Relaxed structures: Ti6In2N

In Ti6In2N, every Ti atom was replaced by Mn or Zr. Each began in the structure of Ti6In2N, and the atoms and the lattice relaxed within its symmetry.

Mn6In2N (P4/mmm), spin-polarized, relaxed in PBEsol (VASP):
{"group": "P4/mmm", "cell": {"a": 3.811, "c": 7.62}, "sites": [["In", "2h", 0.5, 0.5, 0.2558], ["Mn", "2e", 0, 0.5, 0.5], ["Mn", "2f", 0, 0.5, 0], ["Mn", "2g", 0, 0, 0.2585], ["N", "1a", 0, 0, 0]]}

Zr6In2N (P4/mmm), relaxed in PBEsol (VASP):
{"group": "P4/mmm", "cell": {"a": 4.458, "c": 8.832}, "sites": [["In", "2h", 0.5, 0.5, 0.251], ["N", "1a", 0, 0, 0], ["Zr", "2e", 0, 0.5, 0.5], ["Zr", "2f", 0, 0.5, 0], ["Zr", "2g", 0, 0, 0.2573]]}

Zr6In2N (P4/mmm), held on the lattice of Ti6In2N, relaxed in r2SCAN (VASP):
{"group": "P4/mmm", "cell": {"a": 4.173, "c": 8.348}, "sites": [["In", "2h", 0.5, 0.5, 0.2504], ["N", "1a", 0, 0, 0], ["Zr", "2e", 0, 0.5, 0.5], ["Zr", "2f", 0, 0.5, 0], ["Zr", "2g", 0, 0, 0.2639]]}

Zr6In2N (P4/mmm), held on the lattice of Ti6In2N, relaxed in PBEsol (VASP):
{"group": "P4/mmm", "cell": {"a": 4.14, "c": 8.227}, "sites": [["In", "2h", 0.5, 0.5, 0.2501], ["N", "1a", 0, 0, 0], ["Zr", "2e", 0, 0.5, 0.5], ["Zr", "2f", 0, 0.5, 0], ["Zr", "2g", 0, 0, 0.2645]]}
